Relaxed crystal structures

Rb2CaHfO4 (P2/c), relaxed in r2SCAN+rVV10:
{"group": "P2/c", "cell": {"a": 6.735, "b": 6.796, "c": 5.78, "beta": 107.02}, "sites": [["Hf", "2e", 0, 0.128, 0.25], ["Ca", "2e", 0, 0.6238, 0.25], ["Rb", "2f", 0.5, 0.3785, 0.25], ["Rb", "2f", 0.5, 0.8773, 0.25], ["O", "4g", 0.1693, 0.1064, 0.9912], ["O", "4g", 0.1799, 0.6541, 0.9545]]}

Cs2CaZrO4 (P2/c), relaxed in r2SCAN+rVV10:
{"group": "P2/c", "cell": {"a": 7.05, "b": 6.952, "c": 5.937, "beta": 106.42}, "sites": [["Zr", "2e", 0, 0.1297, 0.25], ["Ca", "2e", 0, 0.6255, 0.25], ["Cs", "2f", 0.5, 0.3767, 0.25], ["Cs", "2f", 0.5, 0.8759, 0.25], ["O", "4g", 0.1604, 0.1075, 0.9888], ["O", "4g", 0.1679, 0.6543, 0.9503]]}

Rb2CaHfO4 (Pbcm), relaxed in r2SCAN+rVV10:
{"group": "Pbcm", "cell": {"a": 6.794, "b": 5.779, "c": 12.823}, "sites": [["Hf", "4c", 0.1281, 0.25, 0], ["Ca", "4c", 0.6235, 0.25, 0], ["Rb", "4d", 0.3779, 0.0678, 0.25], ["Rb", "4d", 0.8781, 0.0922, 0.25], ["O", "8e", 0.1063, 0.9336, 0.0847], ["O", "8e", 0.6541, 0.8919, 0.0909]]}

Cs2CaZrO4 (Pbcm), no spin, relaxed in r2SCAN+rVV10:
{"group": "Pbcm", "cell": {"a": 6.96, "b": 5.945, "c": 13.473}, "sites": [["Zr", "4c", 0.1297, 0.25, 0], ["Ca", "4c", 0.6255, 0.25, 0], ["Cs", "4d", 0.3763, 0.0765, 0.25], ["Cs", "4d", 0.8765, 0.088, 0.25], ["O", "8e", 0.1073, 0.9353, 0.0802], ["O", "8e", 0.6544, 0.8929, 0.0846]]}

Rb2CaZrO4 (Pbcm), relaxed in r2SCAN+rVV10:
{"group": "Pbcm", "cell": {"a": 6.818, "b": 5.82, "c": 12.83}, "sites": [["Zr", "4c", 0.1298, 0.25, 0], ["Ca", "4c", 0.6241, 0.25, 0], ["Rb", "4d", 0.3782, 0.069, 0.25], ["Rb", "4d", 0.8776, 0.0924, 0.25], ["O", "8e", 0.108, 0.9332, 0.0855], ["O", "8e", 0.6522, 0.8936, 0.0909]]}

Rb2CaSnO4 (Pbcm), relaxed in r2SCAN+rVV10:
{"group": "Pbcm", "cell": {"a": 6.788, "b": 5.771, "c": 12.812}, "sites": [["Sn", "4c", 0.125, 0.25, 0], ["Ca", "4c", 0.6224, 0.25, 0], ["Rb", "4d", 0.3783, 0.0654, 0.25], ["Rb", "4d", 0.8793, 0.0919, 0.25], ["O", "8e", 0.1046, 0.9306, 0.085], ["O", "8e", 0.6535, 0.893, 0.0921]]}

Rb4Ca3WO8 (P63/mmc), relaxed in r2SCAN+rVV10:
{"group": "P6_3/mmc", "cell": {"a": 6.82, "c": 12.679}, "sites": [["W", "2a", 0, 0, 0], ["Ca", "6g", 0.5, 0, 0], ["Rb", "2c", "1/3", "2/3", 0.25], ["Rb", "6h", 0.8315, 0.663, 0.25], ["O", "12k", 0.1376, 0.2752, 0.086], ["O", "4f", "1/3", "2/3", 0.5896]]}

K2CaSnO4 (Pbcm), relaxed in r2SCAN+rVV10:
{"group": "Pbcm", "cell": {"a": 6.708, "b": 5.697, "c": 12.238}, "sites": [["Sn", "4c", 0.1259, 0.25, 0], ["Ca", "4c", 0.6223, 0.25, 0], ["K", "4d", 0.3774, 0.0639, 0.25], ["K", "4d", 0.8781, 0.0935, 0.25], ["O", "8e", 0.1046, 0.9303, 0.0901], ["O", "8e", 0.6521, 0.8936, 0.0975]]}

K2CaTiO4 (Pbcm), relaxed in r2SCAN+rVV10:
{"group": "Pbcm", "cell": {"a": 6.559, "b": 5.528, "c": 12.081}, "sites": [["Ti", "4c", 0.1335, 0.25, 0], ["Ca", "4c", 0.6307, 0.25, 0], ["K", "4d", 0.3744, 0.0625, 0.25], ["K", "4d", 0.8849, 0.0973, 0.25], ["O", "8e", 0.1053, 0.943, 0.087], ["O", "8e", 0.663, 0.8836, 0.0947]]}

Rb2CaSnO4 (Pbcn), relaxed in r2SCAN+rVV10:
{"group": "Pbcn", "cell": {"a": 12.831, "b": 6.796, "c": 5.766}, "sites": [["Sn", "4c", 0, 0.124, 0.25], ["Ca", "4c", 0, 0.6233, 0.25], ["Rb", "8d", 0.2464, 0.3782, 0.07], ["O", "8d", 0.0856, 0.1036, 0.9289], ["O", "8d", 0.0908, 0.6542, 0.8955]]}

Rb2CaSnO4 (I-4), relaxed in r2SCAN+rVV10:
{"group": "I-4", "cell": {"a": 6.235, "c": 8.177}, "sites": [["Sn", "2a", 0, 0, 0], ["Ca", "2c", 0, 0.5, 0.25], ["Rb", "2b", 0, 0, 0.5], ["Rb", "2d", 0, 0.5, 0.75], ["O", "8g", 0.1499, 0.2243, 0.1238]]}

Rb2CaSnO4 (Pnnm), relaxed in r2SCAN+rVV10:
{"group": "Pnnm", "cell": {"a": 12.712, "b": 5.89, "c": 3.344}, "sites": [["Sn", "2a", 0, 0, 0], ["Ca", "2d", 0, 0.5, 0.5], ["Rb", "4g", 0.2459, 0.6575, 0], ["O", "4g", 0.0885, 0.2943, 0], ["O", "4g", 0.412, 0.3567, 0]]}
